Relaxed structures: Cmcm ZrGe2(001) on C2/c CaGa4O7(110)

3 cells of ZrGe2(001) on 2 of CaGa4O7(110), with [110] along [1-10]; the film is strained by +3.4% and −2.0% in the plane and −0.2% along its normal. The learned potential PET-MAD placed the film on the substrate, for up to three pairs of terminations. DFT then relaxed up to 6 Å on each side of the interface, with the rest of the substrate held and the rest of the film rigid, and the same atoms of each slab alone.

The interface (12 Ca, 48 Ga, 42 Ge, 84 O and 21 Zr atoms), relaxed in r2SCAN+rVV10:
207
Lattice="-1.6825 7.8005 0 -11.2373 0 0 0 0 48" pbc="T T F"
O -7.974 6.097 6.712
O -2.356 6.097 6.712
Ga -12.091 5.439 7.326
Ga -6.472 5.439 7.326
O -8.658 1.965 7.406
O -3.04 1.965 7.406
O -10.842 6.653 7.649
O -5.224 6.653 7.649
Ca -10.413 0.829 7.826
Ca -4.795 0.829 7.826
Ga -9.123 6.284 8.139
Ga -3.505 6.284 8.139
O -11.997 3.865 8.188
O -6.379 3.865 8.188
Ga -8.107 3.064 8.637
Ga -2.488 3.064 8.637
O -9.206 4.598 9.009
O -3.587 4.598 9.009
O -8.215 7.569 9.063
O -2.596 7.569 9.063
Ga -10.8 3.843 9.657
Ga -5.181 3.843 9.657
O -10.47 2.062 9.821
O -4.851 2.062 9.821
O -7.637 2.489 10.339
O -2.018 2.489 10.339
Ga -7.124 0.732 10.471
Ga -1.506 0.732 10.471
O -11.43 4.8 11.041
O -5.811 4.8 11.041
O -10.452 7.767 11.02
O -4.833 7.767 11.02
Ga -9.933 1.359 11.425
Ga -4.314 1.359 11.425
O -5.973 0.642 11.946
O -0.354 0.642 11.946
Ga -10.573 6.132 11.931
Ga -4.955 6.132 11.931
Ca -7.579 3.85 12.231
Ca -1.96 3.85 12.231
O -8.846 5.765 12.422
O -3.227 5.765 12.422
O -9.348 2.442 12.741
O -3.729 2.442 12.741
Ga -7.764 7.047 13.202
Ga -2.146 7.047 13.202
O -11.655 6.465 13.395
O -6.037 6.465 13.395
O -11.931 3.424 14.108
O -6.312 3.424 14.108
Ga -10.203 2.841 14.3
Ga -4.585 2.841 14.3
O -8.62 7.447 14.762
O -3.001 7.447 14.762
O -9.121 4.124 15.08
O -3.503 4.124 15.08
Ca -10.388 6.039 15.271
Ca -4.77 6.039 15.271
O -10.312 1.446 15.557
O -4.693 1.446 15.557
Ga -7.394 3.757 15.572
Ga -1.775 3.757 15.572
Ga -6.344 0.714 16.091
Ga -0.725 0.714 16.091
O -12.157 5.11 16.445
O -6.538 5.11 16.445
O -7.503 2.123 16.497
O -1.884 2.123 16.497
Ga -9.153 1.384 17.022
Ga -3.534 1.384 17.022
O -10.388 7.409 17.173
O -4.77 7.409 17.173
O -5.897 0.008 17.727
O -0.278 0.008 17.727
Ga -7.132 6.033 17.878
Ga -1.513 6.033 17.878
O -8.782 5.293 18.404
O -3.163 5.293 18.404
O -9.746 2.307 18.456
O -4.128 2.307 18.456
Ga -9.941 6.703 18.809
Ga -4.322 6.703 18.809
Ga -8.891 3.66 19.329
Ga -3.272 3.66 19.329
O -11.591 5.971 19.344
O -5.973 5.971 19.344
Ca -11.515 1.378 19.63
Ca -5.896 1.378 19.63
O -7.163 3.292 19.82
O -1.545 3.292 19.82
O -9.348 7.77 20.139
O -3.729 7.77 20.139
Ga -11.7 4.575 20.6
Ga -6.082 4.575 20.6
O -9.973 3.993 20.793
O -4.354 3.993 20.793
O -10.248 0.952 21.506
O -4.63 0.952 21.506
Ga -8.521 0.369 21.699
Ga -2.902 0.369 21.699
O -6.937 4.974 22.16
O -1.319 4.974 22.16
O -7.439 1.652 22.479
O -1.82 1.652 22.479
Ca -8.706 3.567 22.669
Ca -3.087 3.567 22.669
O -10.308 6.712 22.853
Ga -11.334 1.277 22.959
Ga -5.704 1.315 22.972
O -4.632 6.781 22.97
Ga -6.293 6.052 23.439
Ga -11.964 6.045 23.471
O -10.528 2.671 23.783
O -7.453 7.451 23.836
O -4.874 2.676 23.869
O -1.864 7.467 23.94
Ga -9.106 6.667 24.265
O -8.64 4.933 24.543
Ga -3.533 6.75 24.495
O -3.019 5.009 24.718
O -11.445 5.327 25.065
O -5.889 5.369 25.079
Ga -11.164 3.52 25.239
Ga -5.434 3.613 25.313
O -9.719 7.68 25.592
O -1.588 2.821 25.77
O -7.087 2.901 25.894
O -4.229 7.637 25.923
Ga -8.356 4.221 26.199
Ga -2.579 4.296 26.371
Ga -7.246 1.168 26.609
O -9.921 3.322 26.591
Ga -1.754 1.24 26.783
O -4.339 3.761 26.839
Ca -6.167 6.768 26.836
Ca -11.503 6.9 26.762
O -5.461 0.966 26.945
O -11.266 0.808 27.119
O -7.913 5.283 27.618
O -1.479 5.045 27.667
O -8.542 1.002 27.89
Ga -10.106 1.99 27.935
Ga -4.74 2.287 28.037
O -2.891 1.798 28.157
Zr -12.236 5.092 29.644
Zr -8.249 5.175 29.612
Ge -10.196 7.281 29.655
Ge -2.796 7.251 29.787
Ge -2.703 2.733 29.932
Ge -6.422 2.857 29.861
Ge -6.301 7.267 29.854
Ge -10.292 3.073 30.002
Zr -4.576 5.017 30.05
Zr -6.59 0.466 31.612
Ge -8.422 2.7 31.643
Zr -10.327 0.457 31.666
Ge -4.679 2.69 31.706
Ge -0.856 2.699 31.717
Ge -10.214 5.777 31.719
Zr -2.819 0.487 31.78
Ge -6.498 5.742 31.786
Ge -2.67 5.79 31.795
Ge -10.238 2.718 33.602
Ge -6.504 2.72 33.6
Ge -2.784 2.736 33.624
Zr -12.073 4.934 33.637
Zr -8.366 4.934 33.621
Zr -4.603 4.932 33.627
Ge -10.141 7.475 33.585
Ge -6.42 7.493 33.609
Ge -2.623 7.502 33.63
Zr -10.315 0.498 35.497
Zr -6.569 0.498 35.497
Zr -2.823 0.498 35.497
Ge -8.398 2.72 35.497
Ge -4.652 2.72 35.497
Ge -0.907 2.72 35.497
Ge -10.212 5.742 35.497
Ge -6.466 5.742 35.497
Ge -2.72 5.742 35.497
Zr -12.094 4.903 37.328
Zr -8.348 4.903 37.328
Zr -4.602 4.903 37.328
Ge -10.265 2.69 37.382
Ge -6.52 2.69 37.382
Ge -2.774 2.69 37.382
Ge -10.132 7.543 37.375
Ge -6.386 7.543 37.375
Ge -2.64 7.543 37.375
Ge -10.211 5.772 39.164
Ge -6.465 5.772 39.164
Ge -2.719 5.772 39.164
Zr -10.319 0.457 39.345
Zr -6.574 0.457 39.345
Zr -2.828 0.457 39.345
Ge -8.398 2.699 39.348
Ge -4.652 2.699 39.348
Ge -0.907 2.699 39.348
Zr -12.092 4.983 40.966
Zr -8.347 4.983 40.966
Zr -4.601 4.983 40.966
Ge -10.266 2.767 41.129
Ge -6.521 2.767 41.129
Ge -2.775 2.767 41.129
Ge -10.184 7.114 41.276
Ge -6.438 7.114 41.276
Ge -2.692 7.114 41.276

The strained slab of Cmcm ZrGe2(001) alone (42 Ge and 21 Zr atoms), relaxed in r2SCAN+rVV10:
63
Lattice="-1.6825 7.8005 0 -11.2373 0 0 0 0 25.6" pbc="T T F"
Ge -10.173 7.16 7.043
Ge -6.427 7.16 7.043
Ge -2.681 7.16 7.043
Ge -10.263 2.82 7.166
Ge -6.517 2.82 7.165
Ge -2.771 2.82 7.165
Zr -12.085 5.05 7.303
Zr -8.339 5.05 7.303
Zr -4.594 5.05 7.303
Zr -10.332 0.495 8.935
Zr -6.586 0.495 8.935
Zr -2.84 0.495 8.935
Ge -8.396 2.736 8.938
Ge -4.65 2.736 8.938
Ge -0.904 2.736 8.938
Ge -10.208 5.769 9.115
Ge -6.462 5.769 9.115
Ge -2.717 5.769 9.115
Ge -10.275 2.741 10.899
Ge -6.53 2.741 10.898
Ge -2.784 2.741 10.899
Ge -10.147 7.549 10.896
Ge -6.401 7.549 10.896
Ge -2.655 7.549 10.896
Zr -12.098 4.964 10.954
Zr -8.353 4.964 10.954
Zr -4.607 4.964 10.954
Zr -10.325 0.53 12.804
Zr -6.579 0.53 12.804
Zr -2.833 0.53 12.804
Ge -8.408 2.751 12.804
Ge -4.662 2.751 12.804
Ge -0.917 2.751 12.804
Ge -10.222 5.774 12.803
Ge -6.476 5.774 12.803
Ge -2.73 5.774 12.803
Zr -12.104 4.935 14.634
Zr -8.358 4.935 14.634
Zr -4.612 4.935 14.634
Ge -10.275 2.722 14.688
Ge -6.53 2.722 14.688
Ge -2.784 2.722 14.688
Ge -10.142 7.574 14.681
Ge -6.396 7.574 14.681
Ge -2.651 7.574 14.681
Ge -10.221 5.804 16.47
Ge -6.475 5.804 16.47
Ge -2.729 5.804 16.47
Zr -10.329 0.489 16.651
Zr -6.584 0.489 16.651
Zr -2.838 0.489 16.651
Ge -8.408 2.73 16.655
Ge -4.662 2.73 16.655
Ge -0.917 2.73 16.655
Zr -12.102 5.014 18.273
Zr -8.357 5.014 18.273
Zr -4.611 5.014 18.273
Ge -10.276 2.798 18.436
Ge -6.531 2.798 18.436
Ge -2.785 2.798 18.436
Ge -10.194 7.146 18.582
Ge -6.448 7.146 18.582
Ge -2.702 7.146 18.582
